Relaxed surfaces of Y3Ga5O12 (Ia-3d)

Miller indices refer to the conventional cell with roughly a = 12.3 Å. A slab's termination, or an adsorbate's site, needn't be the most stable one. Unless it was free, the lattice is the bulk crystal's, which may come from another functional.

A (100) slab with Ga7YO14 beyond the crystal's formula (Ga82O194Y46), relaxed in r2SCAN:
322
Lattice="17.3695 0 0 0 17.3695 0 0 0 31.33" pbc="T T F"
O 5.105 13.321 9.301
O 0.078 3.946 9.633
O 3.941 8.73 9.642
Y 6.349 14.947 9.613
O 9.053 4.278 9.655
Ga 10.362 3.038 9.835
O 13.48 8.536 9.761
Ga 2.61 9.957 9.838
O 17.185 13.488 9.819
O 13.097 17.056 9.774
Ga 1.275 2.596 9.859
O 7.983 13.449 9.894
O 5.107 16.917 9.854
O 16.354 1.518 10.421
O 5.402 2.765 10.425
O 11.489 5.498 10.424
O 7.592 10.247 10.427
O 1.613 0.961 10.527
O 1.521 7.573 10.464
O 0.976 10.218 10.519
O 14.07 11.548 10.468
O 2.814 14.129 10.538
O 10.134 16.297 10.497
O 9.399 1.724 10.645
O 11.98 2.83 10.559
O 2.607 3.559 10.689
O 3.553 11.218 10.735
O 10.393 9.336 10.818
O 11.268 12.457 10.801
Ga 5.415 0.99 10.935
Ga 14.102 9.773 10.912
Ga 11.922 16.397 10.948
Y 14.199 0.96 11.044
Ga 16.247 3.276 10.968
Ga 9.759 5.432 11.018
Ga 3.283 7.602 11.014
Y 11.962 7.668 11.037
Ga 7.607 12.003 10.956
Ga 4.313 12.986 10.977
Ga 1.043 14.09 10.966
Y 1.082 5.498 11.143
Y 16.155 12.083 11.081
Y 9.773 14.127 11.123
Ga 17.326 0.073 11.239
Y 7.497 3.256 11.163
Ga 4.432 4.217 11.192
Ga 12.909 4.49 11.197
Ga 0.059 8.6 11.221
Ga 8.601 8.821 11.202
Y 5.519 9.788 11.165
Ga 13.03 12.972 11.228
Y 3.365 16.161 11.15
Ga 8.77 17.356 11.247
O 7.765 15.732 11.326
O 14.477 3.348 11.369
O 6.145 5.06 11.394
O 16.644 6.864 11.424
O 6.857 7.968 11.39
O 3.399 5.855 11.522
O 13.745 6.14 11.47
O 15.896 9.728 11.533
O 14.73 13.785 11.479
O 5.166 14.773 11.533
O 15.636 16.661 11.493
O 1.056 15.897 11.599
O 7.139 1.05 11.691
O 9.531 7.1 11.653
O 5.899 11.968 11.745
O 12.039 14.694 11.72
O 12.293 0.331 12.314
O 4.086 0.724 12.257
O 0.151 3.656 12.277
O 9.405 4.108 12.29
O 3.632 8.867 12.314
O 12.85 9.444 12.29
O 8.893 12.319 12.281
O 0.724 12.776 12.315
Y 10.854 10.879 12.384
Ga 6.513 6.524 12.452
Ga 15.189 6.54 12.476
Ga 15.183 15.213 12.489
Y 2.261 2.148 12.621
Y 10.897 2.137 12.642
Y 2.152 10.959 12.645
Ga 6.547 15.251 12.621
O 3.612 12.76 12.913
O 9.428 0.292 13.001
O 0.323 0.789 12.982
O 4.088 3.616 12.973
O 12.304 4.069 12.975
O 0.737 8.974 12.979
O 8.894 9.441 12.994
O 12.759 12.301 13.012
O 14.586 1.164 13.446
O 1.134 5.907 13.443
O 11.906 7.156 13.431
O 9.741 14.612 13.435
O 7.146 3.261 13.471
O 5.867 9.773 13.494
O 15.821 11.941 13.474
O 3.263 15.834 13.456
O 5.164 6.878 13.737
O 16.545 14.83 13.743
O 15.569 5.178 13.751
O 7.825 6.124 13.751
O 14.83 7.873 13.754
O 6.941 13.895 13.798
O 13.88 15.645 13.776
O 6.135 16.596 13.811
Ga 4.349 0.006 14.124
Ga 13.047 0.015 14.111
Ga 8.689 4.383 14.105
Ga 17.35 4.374 14.102
Y 9.754 7.637 14.101
Ga 4.334 8.681 14.128
Ga 13.027 8.722 14.075
Y 5.43 11.98 14.106
Ga 8.694 13.008 14.117
Ga 17.359 13.047 14.122
Ga 3.248 14.097 14.121
Y 11.947 14.126 14.12
Y 7.596 1.094 14.171
Ga 16.289 1.12 14.153
Ga 5.447 3.274 14.18
Y 14.112 3.294 14.194
Y 3.292 5.465 14.186
Ga 11.937 5.47 14.15
Ga 1.097 7.618 14.185
Ga 7.573 9.799 14.204
Y 16.276 9.782 14.156
Ga 14.117 11.947 14.184
Y 1.062 16.264 14.152
Ga 9.791 16.284 14.193
O 1.77 3.522 14.423
O 11.245 9.516 14.42
O 10.451 12.24 14.441
O 2.603 0.84 14.478
O 12.215 1.8 14.509
O 9.523 2.594 14.471
O 3.488 10.465 14.479
O 0.821 11.276 14.523
O 5.403 1.558 14.829
O 16.308 2.835 14.837
O 10.219 5.415 14.824
O 14.098 10.228 14.846
O 7.61 11.516 14.843
O 1.541 14.111 14.817
O 11.504 16.327 14.84
O 2.809 7.62 14.852
O 4.583 13.774 15.348
O 5.074 4.597 15.387
O 13.251 5.099 15.389
O 17.129 7.962 15.393
O 7.947 8.434 15.388
O 13.763 13.312 15.376
O 8.442 16.655 15.377
O 16.64 17.154 15.36
Ga 2.171 2.202 15.648
Ga 10.856 10.868 15.598
Ga 10.856 2.202 15.682
Y 6.514 6.54 15.665
Y 15.198 6.561 15.665
Ga 2.171 10.868 15.732
Y 6.514 15.183 15.665
Y 15.198 15.21 15.665
O 7.953 4.597 15.943
O 17.145 5.099 15.941
O 13.268 7.962 15.937
O 5.08 8.434 15.942
O 16.633 13.312 15.954
O 8.444 13.774 15.982
O 4.585 16.655 15.953
O 13.756 17.154 15.97
O 7.624 1.558 16.501
O 14.089 2.835 16.493
O 2.808 5.415 16.506
O 10.218 7.62 16.478
O 16.299 10.228 16.484
O 5.417 11.516 16.487
O 11.486 14.111 16.513
O 1.523 16.327 16.49
O 0.813 1.8 16.821
O 12.207 11.276 16.807
O 10.424 0.84 16.852
O 3.504 2.594 16.859
O 11.257 3.522 16.907
O 1.782 9.516 16.91
O 9.539 10.465 16.851
O 2.576 12.24 16.889
Ga 7.58 3.274 17.15
Y 16.285 3.294 17.136
Y 9.736 5.465 17.144
Ga 11.93 7.618 17.145
Ga 5.455 9.799 17.126
Ga 16.28 11.947 17.146
Ga 3.236 16.284 17.137
Ga 8.678 0.006 17.206
Ga 17.349 0.015 17.219
Y 5.431 1.094 17.159
Ga 14.107 1.12 17.177
Ga 4.338 4.383 17.225
Ga 13.047 4.374 17.228
Ga 1.09 5.47 17.18
Y 3.274 7.637 17.229
Ga 8.693 8.681 17.202
Y 14.121 9.782 17.174
Y 7.597 11.98 17.224
Ga 4.333 13.008 17.213
Ga 13.038 13.047 17.208
Y 1.08 14.126 17.21
Ga 9.779 14.097 17.209
Y 11.965 16.264 17.178
Ga 0 8.722 17.255
O 6.086 13.895 17.532
O 6.892 16.596 17.519
O 14.828 5.178 17.579
O 5.202 6.124 17.579
O 7.863 6.878 17.593
O 15.567 7.873 17.576
O 13.852 14.83 17.587
O 16.516 15.645 17.554
O 7.16 9.773 17.836
O 15.811 1.164 17.884
O 5.881 3.261 17.859
O 11.893 5.907 17.887
O 1.121 7.156 17.899
O 14.576 11.941 17.856
O 3.286 14.612 17.895
O 9.764 15.834 17.874
O 3.599 0.292 18.329
O 12.705 0.789 18.348
O 4.133 9.441 18.336
O 0.268 12.301 18.318
O 8.94 3.616 18.357
O 0.723 4.069 18.355
O 12.29 8.974 18.351
O 9.415 12.76 18.417
Y 2.13 2.137 18.688
Y 10.766 2.148 18.709
Y 10.875 10.959 18.685
Ga 6.48 15.251 18.709
Ga 15.214 15.213 18.841
Ga 6.514 6.524 18.878
Ga 15.207 6.54 18.854
Y 2.173 10.879 18.946
O 0.735 0.331 19.016
O 3.622 4.108 19.04
O 9.395 8.867 19.016
O 0.177 9.444 19.04
O 4.135 12.319 19.049
O 12.303 12.776 19.015
O 8.941 0.724 19.073
O 12.876 3.656 19.053
O 5.888 1.05 19.639
O 7.128 11.968 19.585
O 0.988 14.694 19.61
O 3.497 7.1 19.676
O 11.971 15.897 19.731
O 9.628 5.855 19.808
O 14.501 9.728 19.797
O 7.861 14.773 19.797
O 14.761 16.661 19.837
O 6.882 5.06 19.936
O 16.652 6.14 19.86
O 13.753 6.864 19.906
O 6.17 7.968 19.94
O 15.666 13.785 19.851
O 15.92 3.348 19.96
O 5.262 15.732 20.004
Ga 13.071 0.073 20.091
Ga 8.595 4.217 20.138
Ga 0.118 4.49 20.133
Ga 12.968 8.6 20.109
Ga 4.426 8.821 20.128
Ga 17.367 12.972 20.102
Ga 4.257 17.356 20.083
Y 5.53 3.256 20.167
Y 11.945 5.498 20.187
Y 7.508 9.788 20.165
Y 14.242 12.083 20.249
Y 3.254 14.127 20.207
Y 9.662 16.161 20.18
Y 16.197 0.96 20.286
Ga 3.268 5.432 20.312
Ga 9.744 7.602 20.316
Y 1.065 7.668 20.293
Ga 7.612 0.99 20.395
Ga 14.15 3.276 20.362
Ga 16.295 9.773 20.417
Ga 5.42 12.003 20.374
Ga 8.714 12.986 20.353
Ga 11.984 14.09 20.364
Ga 1.106 16.397 20.382
O 2.634 9.336 20.512
O 1.759 12.457 20.529
O 10.421 3.559 20.641
O 9.474 11.218 20.595
O 3.628 1.724 20.685
O 11.414 0.961 20.803
O 1.047 2.83 20.771
O 12.051 10.218 20.811
O 10.213 14.129 20.792
O 2.893 16.297 20.833
O 14.043 1.518 20.909
O 7.625 2.765 20.905
O 1.538 5.498 20.906
O 11.506 7.573 20.865
O 5.435 10.247 20.903
O 16.327 11.548 20.862
O 5.044 13.449 21.436
Ga 11.752 2.596 21.471
Ga 2.665 3.038 21.495
Ga 10.417 9.957 21.492
O 13.212 13.488 21.51
O 7.92 16.917 21.476
O 16.917 8.536 21.569
O 17.3 17.056 21.556
O 12.949 3.946 21.697
O 3.974 4.278 21.675
O 9.086 8.73 21.688
Y 6.678 14.947 21.717
O 7.922 13.321 22.029

A (100) slab with Ga7YO14 beyond the crystal's formula (Ga82O194Y46, net moment 4 μB), relaxed in r2SCAN:
322
Lattice="17.3695 0 0 0 17.3695 0 0 0 31.33" pbc="T T F"
O 5.049 13.291 9.256
O 0.07 3.962 9.633
O 3.953 8.73 9.65
O 9.043 4.278 9.651
O 13.573 8.515 9.74
Y 6.372 15.037 9.658
Ga 10.348 3.028 9.817
O 17.225 13.443 9.806
O 13.102 17.085 9.782
Ga 1.196 2.543 9.895
Ga 2.621 9.954 9.853
O 7.893 13.461 9.881
O 5.117 16.926 9.857
O 16.444 1.548 10.406
O 5.391 2.764 10.417
O 11.479 5.528 10.426
O 7.591 10.247 10.434
O 14.058 11.532 10.447
O 1.648 0.91 10.534
O 1.528 7.557 10.462
O 0.991 10.198 10.535
O 2.875 14.129 10.5
O 10.13 16.293 10.49
O 9.38 1.721 10.62
O 11.957 2.864 10.556
O 2.565 3.522 10.708
O 3.558 11.222 10.748
O 10.405 9.326 10.82
O 11.255 12.463 10.793
Ga 5.413 1 10.95
Ga 1.077 14.052 10.923
Ga 11.932 16.413 10.941
Y 14.216 0.943 11.008
Ga 16.229 3.306 10.961
Ga 9.749 5.412 11.024
Ga 3.287 7.589 11.011
Ga 14.137 9.807 10.992
Ga 7.606 12.002 10.956
Y 1.085 5.48 11.133
Y 11.861 7.664 11.115
Y 16.156 12.145 11.051
Ga 4.301 12.978 11.07
Y 9.819 14.112 11.109
Ga 17.355 0.046 11.246
Y 7.49 3.256 11.163
Ga 4.416 4.203 11.188
Ga 12.91 4.523 11.177
Ga 0.076 8.59 11.229
Ga 8.628 8.821 11.204
Y 5.529 9.767 11.177
Ga 12.999 12.981 11.224
Y 3.336 16.181 11.161
Ga 8.785 17.362 11.241
O 14.461 3.366 11.321
O 7.741 15.758 11.315
O 6.137 5.053 11.395
O 13.75 6.2 11.41
O 16.644 6.865 11.422
O 6.877 7.96 11.393
O 3.397 5.836 11.504
O 14.692 13.789 11.489
O 5.183 14.757 11.507
O 15.665 16.668 11.49
O 15.912 9.721 11.556
O 1.082 15.861 11.599
O 7.136 1.055 11.697
O 9.543 7.071 11.683
O 5.887 11.973 11.727
O 12.024 14.736 11.757
O 12.302 0.362 12.311
O 4.092 0.718 12.265
O 0.131 3.66 12.281
O 9.402 4.088 12.291
O 3.633 8.852 12.315
O 12.859 9.407 12.271
Y 10.844 10.895 12.332
O 8.886 12.328 12.265
O 0.754 12.774 12.324
Ga 6.516 6.516 12.452
Ga 15.181 6.549 12.469
Ga 15.182 15.217 12.476
Y 2.262 2.143 12.625
Y 10.913 2.147 12.634
Ga 6.55 15.244 12.629
Y 2.132 10.949 12.659
O 3.615 12.765 12.937
O 9.431 0.298 12.993
O 0.337 0.782 12.985
O 4.088 3.608 12.973
O 12.325 4.095 12.962
O 0.745 8.971 12.988
O 8.889 9.442 13
O 12.756 12.279 13.007
O 14.595 1.179 13.438
O 1.135 5.906 13.441
O 11.902 7.153 13.434
O 9.726 14.614 13.424
O 7.144 3.258 13.472
O 5.863 9.774 13.495
O 15.83 11.948 13.48
O 3.274 15.828 13.456
O 15.554 5.183 13.739
O 5.162 6.873 13.734
O 16.547 14.833 13.739
O 7.82 6.113 13.757
O 14.825 7.875 13.754
O 6.931 13.884 13.794
O 13.897 15.665 13.776
O 6.132 16.587 13.811
Ga 4.348 0.003 14.135
Ga 13.055 0.026 14.096
Ga 16.295 1.124 14.146
Ga 8.688 4.375 14.106
Ga 17.344 4.376 14.096
Y 9.742 7.634 14.107
Ga 4.33 8.674 14.13
Ga 13.03 8.728 14.087
Y 5.424 11.967 14.132
Ga 8.697 13.012 14.106
Ga 17.363 13.054 14.122
Ga 3.245 14.104 14.148
Y 11.96 14.138 14.083
Y 7.601 1.094 14.167
Ga 5.446 3.268 14.181
Y 14.111 3.291 14.198
Y 3.29 5.456 14.186
Ga 11.937 5.467 14.16
Ga 1.097 7.612 14.189
Ga 7.57 9.794 14.204
Y 16.283 9.796 14.16
Ga 14.122 11.96 14.178
Y 1.056 16.258 14.166
Ga 9.797 16.285 14.181
O 1.77 3.521 14.42
O 11.253 9.511 14.406
O 10.442 12.243 14.428
O 2.607 0.835 14.487
O 12.219 1.82 14.508
O 9.523 2.591 14.472
O 3.485 10.46 14.491
O 0.822 11.273 14.539
O 5.407 1.551 14.829
O 16.309 2.841 14.836
O 10.218 5.408 14.824
O 14.102 10.233 14.835
O 7.606 11.515 14.839
O 1.543 14.115 14.834
O 11.507 16.334 14.829
O 2.809 7.613 14.857
O 5.073 4.592 15.386
O 13.252 5.106 15.399
O 17.128 7.963 15.393
O 7.941 8.43 15.391
O 13.76 13.324 15.368
O 4.589 13.773 15.359
O 8.443 16.65 15.368
O 16.645 17.166 15.363
Ga 2.171 2.202 15.649
Ga 10.858 10.87 15.575
Ga 10.857 2.202 15.681
Y 6.514 6.531 15.665
Y 15.198 6.564 15.665
Y 6.514 15.182 15.665
Y 15.198 15.217 15.665
Ga 2.169 10.87 15.755
O 7.954 4.592 15.944
O 17.145 5.106 15.931
O 13.268 7.963 15.937
O 5.086 8.43 15.939
O 16.637 13.324 15.962
O 8.438 13.773 15.971
O 4.584 16.65 15.962
O 13.751 17.166 15.967
O 7.621 1.551 16.5
O 14.088 2.841 16.494
O 2.809 5.408 16.506
O 10.218 7.613 16.473
O 16.294 10.233 16.495
O 5.421 11.515 16.491
O 11.484 14.115 16.496
O 1.52 16.334 16.501
O 10.42 0.835 16.843
O 0.809 1.82 16.822
O 9.543 10.46 16.839
O 12.205 11.273 16.791
O 3.505 2.591 16.858
O 11.258 3.521 16.91
O 1.774 9.511 16.924
O 2.585 12.243 16.902
Ga 7.581 3.268 17.149
Y 16.286 3.291 17.132
Y 9.737 5.456 17.144
Ga 11.93 7.612 17.141
Ga 5.457 9.794 17.126
Ga 3.23 16.285 17.149
Ga 8.679 0.003 17.195
Ga 17.341 0.026 17.234
Y 5.426 1.094 17.163
Ga 14.102 1.124 17.184
Ga 4.339 4.375 17.224
Ga 13.053 4.376 17.234
Ga 1.09 5.467 17.17
Y 3.285 7.634 17.223
Ga 8.697 8.674 17.2
Ga 17.367 8.728 17.243
Y 14.114 9.796 17.17
Y 7.604 11.967 17.198
Ga 16.275 11.96 17.152
Ga 4.33 13.012 17.224
Ga 13.034 13.054 17.208
Y 1.068 14.138 17.247
Ga 9.782 14.104 17.182
Y 11.971 16.258 17.164
O 6.096 13.884 17.536
O 6.895 16.587 17.519
O 14.843 5.183 17.591
O 5.207 6.113 17.573
O 7.865 6.873 17.596
O 15.572 7.875 17.576
O 13.85 14.833 17.591
O 16.5 15.665 17.554
O 7.164 9.774 17.835
O 14.567 11.948 17.85
O 15.802 1.179 17.892
O 5.883 3.258 17.857
O 11.892 5.906 17.889
O 1.125 7.153 17.896
O 3.301 14.614 17.906
O 9.754 15.828 17.874
O 3.596 0.298 18.336
O 12.69 0.782 18.345
O 12.282 8.971 18.342
O 4.138 9.442 18.33
O 0.271 12.279 18.323
O 8.939 3.608 18.357
O 0.702 4.095 18.368
O 9.412 12.765 18.392
Y 2.114 2.147 18.696
Y 10.765 2.143 18.705
Y 10.895 10.949 18.671
Ga 6.477 15.244 18.701
Ga 6.511 6.516 18.878
Ga 15.215 6.549 18.861
Ga 15.214 15.217 18.854
O 0.725 0.362 19.018
O 12.896 3.66 19.049
O 3.626 4.088 19.039
O 9.394 8.852 19.015
Y 2.183 10.895 18.998
O 12.273 12.774 19.006
O 8.936 0.718 19.065
O 0.169 9.407 19.059
O 4.141 12.328 19.065
O 5.891 1.055 19.633
O 3.484 7.071 19.647
O 7.14 11.973 19.602
O 1.004 14.736 19.573
O 11.945 15.861 19.731
O 9.63 5.836 19.826
O 14.485 9.721 19.774
O 15.704 13.789 19.841
O 7.844 14.757 19.823
O 14.731 16.668 19.84
O 6.891 5.053 19.935
O 16.646 6.2 19.92
O 13.753 6.865 19.908
O 6.15 7.96 19.937
O 15.936 3.366 20.009
O 5.286 15.758 20.015
Ga 13.042 0.046 20.084
Ga 8.611 4.203 20.142
Ga 12.951 8.59 20.101
Ga 4.399 8.821 20.126
Ga 0.028 12.981 20.106
Ga 4.242 17.362 20.089
Y 5.537 3.256 20.167
Ga 0.117 4.523 20.153
Y 11.942 5.48 20.197
Y 1.166 7.664 20.215
Y 7.499 9.767 20.153
Y 3.208 14.112 20.221
Y 9.691 16.181 20.169
Y 16.181 0.943 20.322
Ga 3.278 5.412 20.306
Ga 9.74 7.589 20.319
Ga 16.259 9.807 20.338
Y 14.241 12.145 20.279
Ga 8.726 12.978 20.26
Ga 7.614 1 20.38
Ga 14.167 3.306 20.369
Ga 5.421 12.002 20.374
Ga 11.95 14.052 20.407
Ga 1.095 16.413 20.389
O 2.623 9.326 20.51
O 1.773 12.463 20.537
O 10.462 3.522 20.622
O 9.469 11.222 20.582
O 3.647 1.721 20.71
O 11.379 0.91 20.796
O 1.07 2.864 20.774
O 12.036 10.198 20.795
O 10.152 14.129 20.83
O 2.897 16.293 20.84
O 13.953 1.548 20.924
O 7.637 2.764 20.913
O 1.548 5.528 20.904
O 11.499 7.557 20.868
O 5.436 10.247 20.896
O 16.339 11.532 20.883
Ga 11.831 2.543 21.435
O 5.134 13.461 21.449
Ga 2.68 3.028 21.513
Ga 10.406 9.954 21.477
O 13.172 13.443 21.524
O 7.91 16.926 21.473
O 17.294 17.085 21.548
O 16.823 8.515 21.59
O 12.957 3.962 21.697
O 3.984 4.278 21.679
O 9.074 8.73 21.68
Y 6.655 15.037 21.672
O 7.979 13.291 22.074

A (100) slab with GaY7O14 beyond the crystal's formula (Ga76O194Y52), relaxed in r2SCAN:
322
Lattice="17.3695 0 0 0 17.3695 0 0 0 28.1946" pbc="T T F"
O 3.599 0.327 7.695
Y 2.35 1.958 8.08
Y 10.873 2.176 8.139
Y 2.166 10.846 8.135
Y 10.854 10.861 8.147
O 0.715 0.377 8.335
O 9.121 0.86 8.297
O 12.631 3.494 8.301
O 3.545 3.926 8.286
O 9.542 9.09 8.302
O 0.399 9.527 8.291
O 3.935 12.14 8.293
O 12.167 12.627 8.305
O 5.911 1.145 8.902
O 15.855 3.23 8.901
O 9.808 5.84 8.903
O 3.232 7.179 8.898
O 14.517 9.799 8.899
O 7.187 11.909 8.904
O 1.082 14.49 8.891
O 11.914 15.879 8.909
O 6.903 5.005 9.197
O 16.747 6.095 9.196
O 13.697 6.89 9.195
O 6.133 8.022 9.193
O 15.563 13.681 9.211
O 8.022 14.825 9.183
O 4.98 15.506 9.209
O 14.812 16.719 9.199
Ga 7.66 1.124 9.407
Ga 14.092 3.235 9.418
Ga 3.254 5.374 9.38
Ga 9.787 7.623 9.414
Ga 16.305 9.774 9.403
Ga 5.398 11.923 9.41
Ga 11.925 14.095 9.417
Ga 1.061 16.284 9.39
Ga 4.409 17.318 9.363
Y 16.316 1.082 9.58
Y 5.389 3.243 9.577
Y 11.984 5.444 9.569
Y 1.066 7.565 9.566
Y 7.581 9.735 9.572
Y 14.124 11.977 9.578
Y 3.264 14.119 9.558
Y 9.739 16.274 9.565
Ga 17.248 4.345 9.665
Ga 8.631 4.509 9.677
Ga 4.398 8.51 9.669
Ga 13.194 8.618 9.674
Ga 8.505 13.096 9.674
Ga 17.298 13.177 9.677
Ga 13.09 17.214 9.685
O 11.431 0.906 9.762
O 0.881 2.698 9.753
O 10.3 3.447 9.756
O 2.739 9.576 9.754
O 12.123 10.287 9.76
O 9.583 11.431 9.759
O 1.595 12.106 9.755
O 3.517 1.742 9.947
O 14.058 1.553 10.211
O 7.669 2.809 10.2
O 1.577 5.374 10.193
O 11.474 7.648 10.191
O 5.385 10.233 10.188
O 16.324 11.46 10.187
O 10.234 14.071 10.188
O 2.742 16.297 10.181
O 13.754 4.546 10.7
O 4.546 5.09 10.704
O 8.48 7.957 10.696
O 16.64 8.466 10.682
O 5.058 13.214 10.697
O 13.225 13.758 10.703
O 17.148 16.611 10.725
O 7.98 17.176 10.688
Y 15.218 6.488 10.833
Y 6.472 15.249 10.824
Y 6.501 6.499 10.851
Y 15.212 15.213 10.857
Ga 2.141 2.228 11.046
Ga 10.861 2.177 11.038
Ga 2.173 10.848 11.035
Ga 10.853 10.861 11.038
O 5.078 17.123 11.303
O 16.607 4.583 11.437
O 8.437 5.122 11.446
O 4.591 7.925 11.445
O 13.799 8.436 11.443
O 7.912 13.284 11.443
O 17.123 13.78 11.451
O 13.282 16.6 11.453
O 16.33 1.543 11.89
O 5.402 2.823 11.885
O 11.477 5.376 11.859
O 1.549 7.659 11.857
O 7.656 10.239 11.859
O 14.055 11.482 11.864
O 2.787 14.051 11.86
O 10.242 16.346 11.859
O 1.737 0.859 12.22
O 9.521 1.78 12.206
O 12.196 2.574 12.21
O 10.456 9.519 12.206
O 0.829 10.456 12.205
O 3.51 11.246 12.206
O 11.254 12.199 12.208
O 2.543 3.554 12.251
Ga 8.644 0.012 12.538
Ga 5.422 1.082 12.513
Ga 13.066 4.337 12.547
Ga 4.334 4.384 12.545
Ga 8.688 8.649 12.545
Ga 17.33 8.686 12.538
Ga 4.374 13.035 12.536
Ga 13.023 13.073 12.55
Y 3.262 16.313 12.496
Y 14.146 1.058 12.595
Ga 16.281 3.232 12.634
Y 7.573 3.278 12.575
Y 1.077 5.431 12.576
Ga 9.796 5.434 12.628
Ga 3.23 7.602 12.627
Y 11.965 7.584 12.572
Y 5.44 9.756 12.573
Ga 14.117 9.797 12.625
Ga 7.592 11.925 12.622
Y 16.271 11.966 12.582
Ga 1.111 14.132 12.638
Y 9.742 14.14 12.57
Ga 11.919 16.286 12.633
Ga 0.004 17.332 12.576
O 6.103 5.185 12.893
O 13.849 6.103 12.887
O 16.536 6.932 12.876
O 6.928 7.87 12.894
O 14.786 13.854 12.9
O 5.173 14.799 12.865
O 7.873 15.616 12.889
O 15.602 16.544 12.906
O 7.133 1.08 13.223
O 14.558 3.251 13.267
O 3.26 5.896 13.277
O 9.778 7.154 13.263
O 15.834 9.778 13.259
O 5.876 11.938 13.261
O 11.933 14.566 13.265
O 1.09 15.842 13.275
O 12.3 0.263 13.821
O 4.102 0.719 13.757
O 0.247 3.624 13.819
O 9.417 4.092 13.817
O 3.617 8.946 13.818
O 12.769 9.416 13.812
O 8.941 12.303 13.811
O 0.725 12.774 13.821
Y 2.171 2.164 14.097
Y 10.856 2.176 14.097
Ga 6.514 6.522 14.103
Ga 15.198 6.522 14.091
Y 2.171 10.861 14.097
Y 10.856 10.862 14.097
Ga 6.513 15.202 14.079
Ga 15.199 15.202 14.115
O 9.412 0.263 14.374
O 0.24 0.719 14.438
O 4.095 3.624 14.375
O 12.295 4.092 14.378
O 0.726 8.946 14.377
O 8.943 9.416 14.382
O 12.771 12.303 14.383
O 3.617 12.774 14.374
O 7.154 3.251 14.928
O 1.083 5.896 14.918
O 11.934 7.154 14.932
O 5.878 9.778 14.936
O 15.836 11.938 14.933
O 9.779 14.566 14.93
O 3.253 15.842 14.919
O 14.579 1.08 14.972
O 15.609 5.185 15.301
O 7.863 6.103 15.308
O 5.176 6.932 15.319
O 14.784 7.87 15.3
O 6.926 13.854 15.294
O 16.539 14.799 15.33
O 13.839 15.616 15.306
O 6.11 16.544 15.288
Y 7.566 1.058 15.6
Ga 5.431 3.232 15.561
Y 14.139 3.278 15.619
Ga 8.646 4.337 15.647
Ga 0.008 4.384 15.649
Y 3.265 5.431 15.619
Ga 11.916 5.434 15.567
Ga 1.113 7.602 15.567
Y 9.747 7.584 15.622
Ga 13.024 8.649 15.65
Ga 7.595 9.797 15.57
Y 16.272 9.756 15.622
Ga 14.12 11.925 15.573
Y 5.441 11.966 15.613
Ga 8.689 13.073 15.645
Ga 3.232 14.132 15.557
Y 11.97 14.14 15.625
Ga 9.793 16.286 15.562
Ga 4.338 17.332 15.619
Ga 13.068 0.012 15.656
Ga 16.29 1.082 15.681
Ga 4.382 8.686 15.657
Ga 17.338 13.035 15.658
Y 1.08 16.313 15.699
O 1.8 3.554 15.944
O 2.605 0.859 15.975
O 12.191 1.78 15.988
O 9.515 2.574 15.984
O 11.256 9.519 15.988
O 3.513 10.456 15.99
O 0.832 11.246 15.988
O 10.458 12.199 15.987
O 5.382 1.543 16.304
O 16.31 2.823 16.31
O 10.235 5.376 16.335
O 2.793 7.659 16.337
O 14.056 10.239 16.336
O 7.656 11.482 16.33
O 1.556 14.051 16.334
O 11.469 16.346 16.336
O 13.275 5.122 16.749
O 17.121 7.925 16.75
O 4.589 13.78 16.744
O 8.43 16.6 16.742
O 5.105 4.583 16.758
O 7.913 8.436 16.751
O 13.8 13.284 16.752
O 16.634 17.123 16.891
Ga 2.201 2.228 17.149
Ga 10.851 2.177 17.156
Ga 2.17 10.848 17.16
Ga 10.859 10.861 17.156
Y 15.211 6.499 17.343
Y 6.5 15.213 17.338
Y 6.494 6.488 17.361
Y 15.24 15.249 17.371
O 7.958 4.546 17.495
O 17.166 5.09 17.49
O 13.232 7.957 17.499
O 5.072 8.466 17.512
O 16.654 13.214 17.498
O 8.487 13.758 17.492
O 4.564 16.611 17.47
O 13.732 17.176 17.507
O 7.653 1.553 17.984
O 14.043 2.809 17.994
O 2.765 5.374 18.002
O 10.238 7.648 18.004
O 16.327 10.233 18.006
O 5.388 11.46 18.007
O 11.478 14.071 18.007
O 1.6 16.297 18.014
O 0.826 1.742 18.248
O 10.281 0.906 18.433
O 3.462 2.698 18.442
O 11.412 3.447 18.439
O 1.603 9.576 18.441
O 9.589 10.287 18.434
O 12.129 11.431 18.436
O 2.747 12.106 18.44
Ga 4.464 4.345 18.529
Ga 13.081 4.509 18.518
Ga 17.314 8.51 18.526
Ga 8.518 8.618 18.521
Ga 13.207 13.096 18.521
Ga 4.414 13.177 18.518
Ga 8.622 17.214 18.509
Y 5.395 1.082 18.615
Y 16.323 3.243 18.618
Y 9.728 5.444 18.626
Y 3.277 7.565 18.628
Y 14.131 9.735 18.623
Y 7.588 11.977 18.616
Y 1.079 14.119 18.637
Y 11.973 16.274 18.63
Ga 14.052 1.124 18.787
Ga 7.62 3.235 18.777
Ga 1.088 5.374 18.815
Ga 11.925 7.623 18.78
Ga 5.407 9.774 18.792
Ga 16.314 11.923 18.784
Ga 9.787 14.095 18.778
Ga 3.282 16.284 18.805
Ga 17.303 17.318 18.832
O 14.809 5.005 18.997
O 4.965 6.095 18.999
O 8.015 6.89 19
O 15.579 8.022 19.002
O 6.149 13.681 18.983
O 13.69 14.825 19.011
O 16.732 15.506 18.986
O 6.9 16.719 18.996
O 15.801 1.145 19.293
O 5.857 3.23 19.293
O 11.904 5.84 19.292
O 1.111 7.179 19.297
O 7.195 9.799 19.295
O 14.525 11.909 19.291
O 3.26 14.49 19.304
O 9.798 15.879 19.285
O 3.627 0.377 19.86
O 12.59 0.86 19.898
O 9.081 3.494 19.893
O 0.797 3.926 19.909
O 12.17 9.09 19.893
O 3.943 9.527 19.903
O 0.407 12.14 19.902
O 9.544 12.627 19.89
Y 10.858 10.861 20.048
Y 1.992 1.958 20.115
Y 10.838 2.176 20.056
Y 2.176 10.846 20.06
O 0.743 0.327 20.5
